Relaxed structures from a DFT study of the reaction O-H* + Ir(acac)3 → O-Ir(acac)2* + Hacac (first ligand exchange) on hydroxylated monoclinic HfO2(-111), with 2.3 terminal OH and 2.3 bridging OH per nm²

They can include metastable forms and reference structures, such as a clean host or a free molecule. Learned potentials proposed many of the starting structures, and made any amorphous part.

A slab (C10H25Hf36IrO82), relaxed in r2SCAN+rVV10 with the first 45 atoms held:
154
Lattice="11.8704 0 0 -4.9449 11.0328 0 0 0 30" pbc="T T F"
H 5.751 0.775 6.004
H 0.148 4.439 6
H 6.411 8.122 6.001
O 6.536 0.742 6.556
O 0.933 4.409 6.553
O 7.196 8.091 6.554
H 7.313 2.317 6.789
H 1.708 5.995 6.787
H -3.897 9.674 6.787
O 7.827 3.063 7.194
O 2.221 6.74 7.193
O -3.384 10.418 7.194
O 10.59 0.437 7.717
O 4.985 4.115 7.717
O -0.62 7.793 7.717
O 4.18 0.523 7.891
O -1.425 4.201 7.891
O 4.84 7.878 7.891
O 1.743 1.992 8.309
Hf 9.5 2.307 8.263
O 8.008 5.67 8.308
Hf 3.895 5.984 8.263
O 2.403 9.348 8.307
Hf -1.71 9.662 8.263
Hf 6.26 0.164 8.485
O 8.253 0.694 8.528
Hf 3.756 2.563 8.468
Hf 0.655 3.841 8.484
O 2.648 4.372 8.528
Hf -1.849 6.241 8.467
Hf 6.92 7.519 8.484
O -2.957 8.05 8.527
Hf 4.416 9.918 8.467
Hf 0.508 0.409 8.787
Hf 6.774 4.087 8.787
Hf 1.168 7.764 8.787
O 5.817 2.115 9.188
O 0.213 5.793 9.187
O 6.478 9.47 9.187
O -0.555 2.245 9.378
O 5.71 5.923 9.378
O 0.105 9.6 9.378
O 8.502 3.201 9.729
O 2.897 6.879 9.728
O -2.708 10.556 9.728
O 3.694 2.763 10.434
O -1.899 6.447 10.436
O 4.359 10.118 10.432
O 6.609 0.143 10.784
O 1.01 3.828 10.789
O 7.275 7.514 10.793
O 0.206 0.297 10.939
O 6.466 3.978 10.942
O 0.866 7.652 10.939
Hf 5.49 1.978 11.292
Hf -0.11 5.656 11.297
Hf 6.149 9.331 11.293
Hf -0.269 2.277 11.543
Hf 0.389 9.627 11.545
O 4.224 0.41 11.621
O -1.379 4.092 11.617
Hf 5.996 5.961 11.573
O 4.882 7.769 11.605
O 9.626 1.68 11.67
O 4.019 5.355 11.683
O -1.592 9.036 11.674
Hf -2.698 10.851 11.749
Hf 8.508 3.499 11.75
Hf 2.915 7.169 11.76
Hf 8.36 0.122 11.974
Hf 2.756 3.793 11.987
Hf -2.847 7.467 11.986
O 8.04 5.48 12.335
O 1.77 1.791 12.355
O 2.426 9.145 12.356
O 7.23 1.949 12.493
O 1.634 5.631 12.516
O -3.982 9.31 12.529
O 4.544 2.996 12.845
O 5.211 10.358 12.842
O -1.043 6.681 12.855
O -0.276 2.537 13.573
O 5.974 6.232 13.594
O 0.359 9.864 13.583
O 8.806 3.493 13.902
O -2.41 10.874 13.919
O 3.219 7.205 13.956
O 2.419 3.653 14.083
O -3.158 7.353 14.08
O 3.076 11.026 14.059
Hf 1.471 1.683 14.51
Hf 7.719 5.357 14.5
Hf 2.134 9.03 14.497
O 5.59 1.372 14.754
Hf 7.585 1.922 14.785
Hf 4.494 3.204 14.807
O 0.007 5.073 14.776
Hf 2.003 5.606 14.799
Hf -1.112 6.882 14.819
O 6.257 8.766 14.804
Hf -3.636 9.285 14.773
Hf 5.147 10.582 14.8
O 0.244 0.102 14.998
Hf -1.266 3.466 15.025
O 6.504 3.735 14.978
O 0.904 7.45 15.032
Hf -0.608 10.811 15.04
Hf 5.034 7.147 15.171
O 9.658 1.568 15.421
O 4.057 5.212 15.412
O -2.326 5.311 15.519
O -1.593 8.937 15.46
O 3.902 9.084 15.546
O 3.257 1.656 15.582
O 6.785 6.322 15.991
O 0.413 2.711 16.106
O 1.078 10.067 16.108
H 0.937 3.461 16.49
H 1.593 10.833 16.477
O 7.323 1.329 16.74
O 1.748 5.008 16.75
O -3.902 8.843 16.851
H 8.167 1.263 17.197
H 2.591 4.888 17.198
H -3.007 8.833 17.22
O 5.145 7.551 17.482
H -0.483 5.473 17.651
H 2.619 7.155 17.71
H 2.675 8.909 17.656
Ir 7.125 7.171 17.772
O -2.817 6.728 18
C 2.955 8.04 18.256
H 6.422 2.614 18.491
C -2.461 5.597 18.488
C 4.431 8.012 18.468
C -0.98 5.429 18.624
O 6.378 5.528 18.606
C 7.149 4.557 18.916
C 8.552 4.565 18.878
H -0.713 4.486 19.096
H 9.032 3.662 19.234
H -0.574 6.255 19.212
H 2.425 8.09 19.206
C 6.438 3.309 19.339
H 5.416 3.542 19.632
O 7.318 8.042 19.565
C 4.957 8.472 19.668
C 6.288 8.516 20.139
H 6.958 2.813 20.159
H 4.221 8.856 20.362
H 6.661 10.268 21.288
C 6.554 9.192 21.452
H 7.484 8.82 21.878
H 5.734 9.044 22.153

A slab (C10H25Hf36IrO82), relaxed in r2SCAN+rVV10 with the first 45 atoms held:
154
Lattice="11.8704 0 0 -4.9449 11.0328 0 0 0 30" pbc="T T F"
H 5.751 0.775 6.004
H 0.148 4.439 6
H 6.411 8.122 6.001
O 6.536 0.742 6.556
O 0.933 4.409 6.553
O 7.196 8.091 6.554
H 7.313 2.317 6.789
H 1.708 5.995 6.787
H -3.897 9.674 6.787
O 7.827 3.063 7.194
O 2.221 6.74 7.193
O -3.384 10.418 7.194
O 10.59 0.437 7.717
O 4.985 4.115 7.717
O -0.62 7.793 7.717
O 4.18 0.523 7.891
O -1.425 4.201 7.891
O 4.84 7.878 7.891
O 1.743 1.992 8.309
Hf 9.5 2.307 8.263
O 8.008 5.67 8.308
Hf 3.895 5.984 8.263
O 2.403 9.348 8.307
Hf -1.71 9.662 8.263
Hf 6.26 0.164 8.485
O 8.253 0.694 8.528
Hf 3.756 2.563 8.468
Hf 0.655 3.841 8.484
O 2.648 4.372 8.528
Hf -1.849 6.241 8.467
Hf 6.92 7.519 8.484
O -2.957 8.05 8.527
Hf 4.416 9.918 8.467
Hf 0.508 0.409 8.787
Hf 6.774 4.087 8.787
Hf 1.168 7.764 8.787
O 5.817 2.115 9.188
O 0.213 5.793 9.187
O 6.478 9.47 9.187
O -0.555 2.245 9.378
O 5.71 5.923 9.378
O 0.105 9.6 9.378
O 8.502 3.201 9.729
O 2.897 6.879 9.728
O -2.708 10.556 9.728
O 3.694 2.763 10.434
O -1.899 6.447 10.436
O 4.359 10.118 10.432
O 6.609 0.143 10.784
O 1.01 3.828 10.789
O 7.275 7.514 10.793
O 0.206 0.297 10.939
O 6.466 3.978 10.942
O 0.866 7.652 10.939
Hf 5.49 1.978 11.292
Hf -0.11 5.656 11.297
Hf 6.149 9.331 11.293
Hf -0.269 2.278 11.543
Hf 0.389 9.627 11.545
O 4.224 0.41 11.621
O -1.379 4.092 11.616
Hf 5.996 5.961 11.573
O 4.882 7.77 11.605
O 9.626 1.68 11.67
O 4.019 5.356 11.683
O -1.592 9.036 11.674
Hf -2.698 10.851 11.749
Hf 8.508 3.499 11.75
Hf 2.916 7.169 11.76
Hf 8.36 0.122 11.974
Hf 2.756 3.794 11.986
Hf -2.847 7.467 11.986
O 8.04 5.48 12.335
O 1.77 1.791 12.355
O 2.426 9.145 12.356
O 7.23 1.95 12.493
O 1.634 5.631 12.516
O -3.982 9.31 12.529
O 4.544 2.996 12.844
O 5.211 10.358 12.842
O -1.043 6.682 12.854
O -0.276 2.537 13.573
O 5.975 6.232 13.594
O 0.36 9.864 13.583
O 8.806 3.493 13.902
O -2.411 10.874 13.919
O 3.219 7.206 13.956
O 2.419 3.653 14.083
O -3.158 7.353 14.08
O 3.076 11.026 14.059
Hf 1.471 1.684 14.511
Hf 7.719 5.357 14.5
Hf 2.134 9.03 14.497
O 5.59 1.372 14.753
Hf 7.585 1.922 14.785
Hf 4.494 3.204 14.807
O 0.007 5.074 14.775
Hf 2.003 5.606 14.799
Hf -1.111 6.883 14.819
O 6.257 8.766 14.804
Hf -3.635 9.285 14.773
Hf 5.147 10.582 14.8
O 0.245 0.102 14.999
Hf -1.266 3.467 15.026
O 6.504 3.736 14.978
O 0.905 7.451 15.033
Hf -0.608 10.812 15.04
Hf 5.035 7.147 15.171
O 9.658 1.568 15.422
O 4.058 5.212 15.412
O -2.325 5.312 15.518
O -1.592 8.937 15.46
O 3.903 9.084 15.546
O 3.257 1.656 15.582
O 6.784 6.321 15.991
O 0.413 2.712 16.106
O 1.078 10.067 16.108
H 0.937 3.463 16.49
H 1.593 10.834 16.476
O 7.323 1.329 16.74
O 1.749 5.01 16.75
O -3.9 8.841 16.851
H 8.167 1.265 17.197
H 2.592 4.89 17.198
H -3.006 8.83 17.22
O 5.146 7.553 17.482
H -0.473 5.544 17.661
H 2.623 7.17 17.687
H 2.67 8.926 17.678
Ir 7.124 7.17 17.773
O -2.818 6.722 18.002
C 2.955 8.043 18.254
H 6.416 2.605 18.479
C -2.467 5.583 18.474
C 4.431 8.016 18.466
C -0.987 5.411 18.617
O 6.373 5.528 18.606
C 8.543 4.548 18.851
C 7.14 4.55 18.902
H -0.721 4.432 19.009
H 9.02 3.637 19.19
H 2.426 8.066 19.205
C 6.426 3.304 19.324
H -0.598 6.182 19.286
H 5.402 3.54 19.607
O 7.316 8.045 19.564
C 4.957 8.48 19.665
C 6.287 8.524 20.136
H 6.938 2.811 20.15
H 4.22 8.865 20.357
H 6.808 10.255 21.252
C 6.561 9.207 21.444
H 7.42 8.747 21.929
H 5.697 9.181 22.105

A slab (C10H25Hf36IrO82), relaxed in r2SCAN+rVV10 with the first 45 atoms held:
154
Lattice="11.8704 0 0 -4.9449 11.0328 0 0 0 30" pbc="T T F"
H 5.751 0.775 6.004
H 0.148 4.439 6
H 6.411 8.122 6.001
O 6.536 0.742 6.556
O 0.933 4.409 6.553
O 7.196 8.091 6.554
H 7.313 2.317 6.789
H 1.708 5.995 6.787
H -3.897 9.674 6.787
O 7.827 3.063 7.194
O 2.221 6.74 7.193
O -3.384 10.418 7.194
O 10.59 0.437 7.717
O 4.985 4.115 7.717
O -0.62 7.793 7.717
O 4.18 0.523 7.891
O -1.425 4.201 7.891
O 4.84 7.878 7.891
O 1.743 1.992 8.309
Hf 9.5 2.307 8.263
O 8.008 5.67 8.308
Hf 3.895 5.984 8.263
O 2.403 9.348 8.307
Hf -1.71 9.662 8.263
Hf 6.26 0.164 8.485
O 8.253 0.694 8.528
Hf 3.756 2.563 8.468
Hf 0.655 3.841 8.484
O 2.648 4.372 8.528
Hf -1.849 6.241 8.467
Hf 6.92 7.519 8.484
O -2.957 8.05 8.527
Hf 4.416 9.918 8.467
Hf 0.508 0.409 8.787
Hf 6.774 4.087 8.787
Hf 1.168 7.764 8.787
O 5.817 2.115 9.188
O 0.213 5.793 9.187
O 6.478 9.47 9.187
O -0.555 2.245 9.378
O 5.71 5.923 9.378
O 0.105 9.6 9.378
O 8.502 3.201 9.729
O 2.897 6.879 9.728
O -2.708 10.556 9.728
O 3.693 2.76 10.435
O -1.9 6.446 10.436
O 4.356 10.111 10.431
O 6.607 0.143 10.781
O 1.009 3.827 10.791
O 7.276 7.513 10.795
O 0.208 0.298 10.935
O 6.466 3.977 10.941
O 0.865 7.651 10.94
Hf 5.489 1.978 11.293
Hf -0.11 5.656 11.299
Hf 6.15 9.33 11.294
Hf -0.271 2.276 11.543
Hf 0.389 9.626 11.546
O 4.224 0.41 11.628
O -1.377 4.091 11.624
Hf 5.995 5.958 11.574
O 4.885 7.769 11.616
O 9.622 1.683 11.659
O 4.017 5.354 11.676
O -1.59 9.035 11.675
Hf -2.698 10.852 11.747
Hf 8.508 3.499 11.75
Hf 2.916 7.168 11.76
Hf 8.358 0.124 11.968
Hf 2.756 3.792 11.988
Hf -2.847 7.466 11.988
O 8.041 5.478 12.337
O 1.77 1.789 12.358
O 2.426 9.143 12.355
O 7.228 1.949 12.494
O 1.636 5.63 12.517
O -3.976 9.314 12.527
O 4.548 3 12.846
O 5.216 10.384 12.823
O -1.045 6.681 12.856
O -0.282 2.515 13.577
O 5.963 6.196 13.596
O 0.364 9.866 13.583
O 8.802 3.487 13.902
O -2.426 10.874 13.926
O 3.218 7.207 13.957
O 2.417 3.646 14.085
O -3.172 7.342 14.081
O 3.077 11.022 14.053
Hf 1.468 1.679 14.515
Hf 7.715 5.352 14.502
Hf 2.133 9.026 14.498
O 6.239 8.755 14.708
O 5.587 1.366 14.752
Hf 7.583 1.917 14.786
Hf 4.494 3.202 14.809
O 0.01 5.063 14.77
Hf 2.003 5.602 14.8
Hf -1.116 6.878 14.823
Hf -3.626 9.279 14.772
Hf 5.144 10.577 14.78
O 0.244 0.089 15.046
Hf -1.268 3.463 15.026
O 6.506 3.732 15.004
O 0.906 7.444 15.039
Hf -0.61 10.802 15.043
Hf 5.041 7.153 15.161
O 9.655 1.562 15.423
O 4.061 5.21 15.41
O -1.597 8.915 15.408
O -2.325 5.302 15.517
O 3.908 9.088 15.549
O 3.256 1.652 15.582
O 6.811 6.372 15.982
O 0.411 2.709 16.112
O 1.073 10.059 16.108
H 0.941 3.464 16.483
H 1.588 10.826 16.479
O 7.323 1.308 16.738
O 1.761 4.987 16.747
O -4.029 9.016 16.869
H 8.17 1.235 17.188
H 2.612 4.859 17.176
H 7.432 9.776 17.292
O 5.156 7.56 17.488
H 2.639 7.133 17.696
H 2.663 8.889 17.678
H -0.37 6.32 17.786
Ir 7.152 7.257 17.753
O -2.77 6.882 17.918
H -0.523 4.627 18.286
C 2.957 8.013 18.26
C -2.362 5.762 18.376
H 6.572 2.688 18.472
C -0.872 5.642 18.476
C 4.433 8.006 18.474
O 6.5 5.574 18.585
C 8.71 4.691 18.795
C 7.315 4.632 18.88
H 9.242 3.806 19.124
H 2.424 8.034 19.209
C 6.656 3.366 19.33
H -0.554 5.917 19.486
O 7.328 8.112 19.555
H 5.658 3.579 19.709
C 4.954 8.464 19.679
H 7.245 2.859 20.094
C 6.282 8.52 20.153
H 4.212 8.819 20.383
C 6.517 9.108 21.515
H 6.2 10.153 21.538
H 7.572 9.046 21.767
H 5.929 8.576 22.265

A slab (C10H25Hf36IrO82), relaxed in r2SCAN+rVV10 with the first 45 atoms held:
154
Lattice="11.8704 0 0 -4.9449 11.0328 0 0 0 30" pbc="T T F"
H 5.751 0.775 6.004
H 0.148 4.439 6
H 6.411 8.122 6.001
O 6.536 0.742 6.556
O 0.933 4.409 6.553
O 7.196 8.091 6.554
H 7.313 2.317 6.789
H 1.708 5.995 6.787
H -3.897 9.674 6.787
O 7.827 3.063 7.194
O 2.221 6.74 7.193
O -3.384 10.418 7.194
O 10.59 0.437 7.717
O 4.985 4.115 7.717
O -0.62 7.793 7.717
O 4.18 0.523 7.891
O -1.425 4.201 7.891
O 4.84 7.878 7.891
O 1.743 1.992 8.309
Hf 9.5 2.307 8.263
O 8.008 5.67 8.308
Hf 3.895 5.984 8.263
O 2.403 9.348 8.307
Hf -1.71 9.662 8.263
Hf 6.26 0.164 8.485
O 8.253 0.694 8.528
Hf 3.756 2.563 8.468
Hf 0.655 3.841 8.484
O 2.648 4.372 8.528
Hf -1.849 6.241 8.467
Hf 6.92 7.519 8.484
O -2.957 8.05 8.527
Hf 4.416 9.918 8.467
Hf 0.508 0.409 8.787
Hf 6.774 4.087 8.787
Hf 1.168 7.764 8.787
O 5.817 2.116 9.188
O 0.213 5.793 9.187
O 6.478 9.47 9.187
O -0.556 2.245 9.378
O 5.71 5.923 9.378
O 0.104 9.6 9.378
O 8.502 3.201 9.728
O 2.897 6.879 9.728
O -2.708 10.556 9.728
O 3.698 2.763 10.433
O -1.911 6.441 10.433
O 4.366 10.124 10.436
O 6.615 0.159 10.793
O 1.004 3.82 10.784
O 7.275 7.506 10.789
O 0.205 0.297 10.939
O 6.472 3.974 10.939
O 0.861 7.656 10.942
Hf 5.489 1.976 11.294
Hf -0.115 5.655 11.292
Hf 6.155 9.334 11.297
Hf -0.272 2.272 11.545
Hf 5.996 5.955 11.542
O 4.222 0.414 11.605
O -1.381 4.087 11.621
O 4.886 7.77 11.616
Hf 0.39 9.638 11.573
O 9.618 1.681 11.674
Hf 8.512 3.496 11.749
O 4.02 5.358 11.67
O -1.586 9.033 11.683
Hf 2.903 7.177 11.75
Hf -2.69 10.847 11.76
Hf 8.363 0.112 11.986
Hf 2.754 3.799 11.974
Hf -2.849 7.471 11.986
O 2.435 9.157 12.335
O 1.765 1.789 12.356
O 8.035 5.469 12.355
O 7.228 1.954 12.529
O 1.625 5.627 12.493
O -3.971 9.308 12.516
O 4.55 3.003 12.842
O -1.061 6.673 12.844
O 5.222 10.359 12.855
O -0.301 2.509 13.583
O 5.989 6.215 13.573
O 0.369 9.909 13.594
O 8.8 3.519 13.919
O 3.201 7.171 13.902
O -2.387 10.883 13.956
O 2.415 3.671 14.06
O -3.186 7.33 14.082
O 3.107 11.03 14.08
Hf 1.473 1.674 14.497
Hf 7.736 5.361 14.51
Hf 2.114 9.035 14.5
O 5.596 1.41 14.802
Hf 7.574 1.93 14.772
Hf 4.486 3.227 14.8
O -0.015 5.05 14.753
Hf 1.979 5.6 14.785
Hf -1.111 6.881 14.806
O 6.272 8.751 14.777
Hf -3.603 9.284 14.798
Hf 5.153 10.56 14.82
O 0.244 0.095 15.034
Hf -1.268 3.456 15.04
O 6.509 3.78 14.997
Hf 4.999 7.143 15.025
O 0.899 7.413 14.978
Hf -0.571 10.824 15.171
O 4.052 5.245 15.421
O -1.547 8.89 15.412
O 9.617 1.582 15.46
O 3.242 1.728 15.546
O 3.939 8.989 15.52
O -2.348 5.333 15.581
O 1.18 10.001 15.99
O 0.418 2.711 16.108
O 6.679 6.389 16.105
H 0.932 3.477 16.478
H 7.203 7.138 16.489
O 1.716 5.01 16.741
O -3.856 8.683 16.75
O 7.306 1.491 16.851
H 8.2 1.482 17.222
H 2.558 4.946 17.201
H -3.012 8.56 17.195
O 4.485 0.192 17.484
H 2.019 1.539 17.644
H 5.787 9.153 17.66
H -2.987 10.819 17.729
Ir 1.521 10.848 17.771
O 3.452 10.413 17.997
C 2.295 0.68 18.259
C 3.771 0.652 18.471
H 0.8 6.313 18.496
C 3.812 9.29 18.498
C 5.294 9.13 18.636
O 0.78 9.204 18.606
C 1.556 8.241 18.929
C 2.96 8.257 18.898
H 5.565 8.197 19.126
H 1.765 0.749 19.207
H 5.7 9.968 19.205
H 3.443 7.362 19.266
C 0.851 6.992 19.356
O 6.659 0.684 19.566
C 4.298 1.109 19.672
H -0.16 7.225 19.686
C 5.628 1.151 20.143
H 1.394 6.476 20.148
H 3.563 1.489 20.369
H 5.864 2.899 21.34
C 5.888 1.813 21.466
H 6.871 1.53 21.835
H 5.123 1.551 22.196

A slab (C10H25Hf36IrO82), relaxed in r2SCAN+rVV10 with the first 45 atoms held:
154
Lattice="11.8704 0 0 -4.9449 11.0328 0 0 0 30" pbc="T T F"
H 5.751 0.775 6.004
H 0.148 4.439 6
H 6.411 8.122 6.001
O 6.536 0.742 6.556
O 0.933 4.409 6.553
O 7.196 8.091 6.554
H 7.313 2.317 6.789
H 1.708 5.995 6.787
H -3.897 9.674 6.787
O 7.827 3.063 7.194
O 2.221 6.74 7.193
O -3.384 10.418 7.194
O 10.59 0.437 7.717
O 4.985 4.115 7.717
O -0.62 7.793 7.717
O 4.18 0.523 7.891
O -1.425 4.201 7.891
O 4.84 7.878 7.891
O 1.743 1.992 8.309
Hf 9.5 2.307 8.263
O 8.008 5.67 8.308
Hf 3.895 5.984 8.263
O 2.403 9.348 8.307
Hf -1.71 9.662 8.263
Hf 6.26 0.164 8.485
O 8.253 0.694 8.528
Hf 3.756 2.563 8.468
Hf 0.655 3.841 8.484
O 2.648 4.372 8.528
Hf -1.849 6.241 8.467
Hf 6.92 7.519 8.484
O -2.957 8.05 8.527
Hf 4.416 9.918 8.467
Hf 0.508 0.409 8.787
Hf 6.774 4.087 8.787
Hf 1.168 7.764 8.787
O 5.817 2.115 9.188
O 0.213 5.793 9.187
O 6.478 9.47 9.187
O -0.555 2.245 9.378
O 5.71 5.923 9.378
O 0.105 9.6 9.378
O 8.502 3.201 9.729
O 2.897 6.879 9.728
O -2.708 10.556 9.728
O 3.7 2.77 10.433
O -1.904 6.459 10.437
O 4.363 10.127 10.434
O 6.617 0.147 10.787
O 1.009 3.83 10.785
O 7.278 7.504 10.789
O 0.204 0.3 10.941
O 6.471 3.978 10.94
O 0.865 7.655 10.94
Hf 5.49 1.975 11.294
Hf -0.118 5.66 11.296
Hf 6.157 9.33 11.296
Hf -0.265 2.28 11.544
Hf 5.998 5.959 11.547
Hf 0.393 9.634 11.548
O 4.223 0.413 11.608
O -1.384 4.092 11.598
O 4.885 7.766 11.601
O 9.631 1.677 11.693
Hf 8.514 3.495 11.746
O 4.024 5.358 11.685
O -1.582 9.038 11.69
Hf 2.909 7.171 11.752
Hf -2.702 10.849 11.755
Hf 8.365 0.111 11.987
Hf 2.754 3.798 11.983
Hf -2.852 7.481 12.003
O 1.772 1.796 12.352
O 8.035 5.475 12.35
O 2.435 9.145 12.354
O 7.238 1.949 12.502
O 1.629 5.632 12.508
O -3.975 9.306 12.507
O 4.547 2.999 12.843
O -1.061 6.675 12.857
O 5.2 10.322 12.858
O -0.264 2.58 13.567
O 5.998 6.253 13.582
O 0.404 9.921 13.573
O 8.816 3.528 13.909
O 3.217 7.199 13.923
O -2.395 10.893 13.928
O 2.43 3.668 14.08
O -3.183 7.34 14.114
O 3.093 11.016 14.087
Hf 1.477 1.693 14.506
Hf 7.752 5.356 14.494
Hf 2.138 9.036 14.503
O 5.6 1.393 14.753
Hf 7.591 1.932 14.781
Hf 4.497 3.212 14.804
O -0.003 5.078 14.772
Hf 1.992 5.61 14.804
Hf -1.111 6.892 14.822
Hf -3.591 9.314 14.848
Hf 5.162 10.568 14.819
O 0.22 0.135 14.901
O 6.284 8.757 14.857
Hf -1.255 3.474 15.032
O 6.511 3.76 14.962
O 0.916 7.455 15.005
Hf -0.595 10.822 15.043
Hf 5.018 7.149 15.063
O -1.491 8.909 15.342
O 9.668 1.576 15.412
O 4.054 5.243 15.418
O 3.269 1.675 15.575
O -2.349 5.326 15.591
O 3.916 9.01 15.569
O 0.422 2.72 16.106
O 6.658 6.275 16.063
O 1.099 10.081 16.11
H 0.943 3.475 16.492
H 1.609 10.856 16.467
O 7.329 1.369 16.732
O 1.718 5.022 16.746
O -3.683 9.243 16.814
H 7.127 6.592 16.867
H 8.187 1.221 17.139
H 2.539 4.931 17.236
H -0.876 2.315 18.128
H 3.026 7.485 18.126
H 2.206 9.061 18.069
H 7.204 4.484 18.295
O 7.697 7.086 18.312
O 5.294 8.337 18.411
Ir 7.15 9.021 18.356
O 6.718 10.961 18.416
C 4.302 9.151 18.538
C 10.469 0.324 18.621
H 8.903 4.829 18.557
C 2.967 8.474 18.582
H 9.31 2.145 18.726
C 4.381 10.538 18.66
H 8.379 0.006 18.813
C 10.338 1.801 18.831
C 7.918 4.878 19.027
C 7.583 6.304 19.328
H 2.662 8.344 19.624
H 10.681 2.043 19.842
H 7.898 4.254 19.917
O 6.733 9.026 20.359
C 7.198 6.69 20.61
C 6.824 7.968 21.06
H 7.192 5.906 21.354
C 6.497 8.166 22.512
H 5.495 8.588 22.603
H 7.19 8.894 22.938
H 6.555 7.24 23.079
